Relaxed crystal structures

Ga4As3N (P-43m), relaxed in r2SCAN:
{"group": "P-43m", "cell": {"a": 5.374}, "sites": [["Ga", "4e", 0.2226, 0.2226, 0.2226], ["As", "3c", 0, 0.5, 0.5], ["N", "1a", 0, 0, 0]]}

Ga8As7N (F-43m), relaxed in r2SCAN:
{"group": "F-43m", "cell": {"a": 11.057}, "sites": [["Ga", "16e", 0.1259, 0.1259, 0.1259], ["Ga", "16e", 0.6107, 0.6107, 0.6107], ["As", "4a", 0, 0, 0], ["As", "24g", 0.501, 0.25, 0.25], ["N", "4b", 0.5, 0.5, 0.5]]}
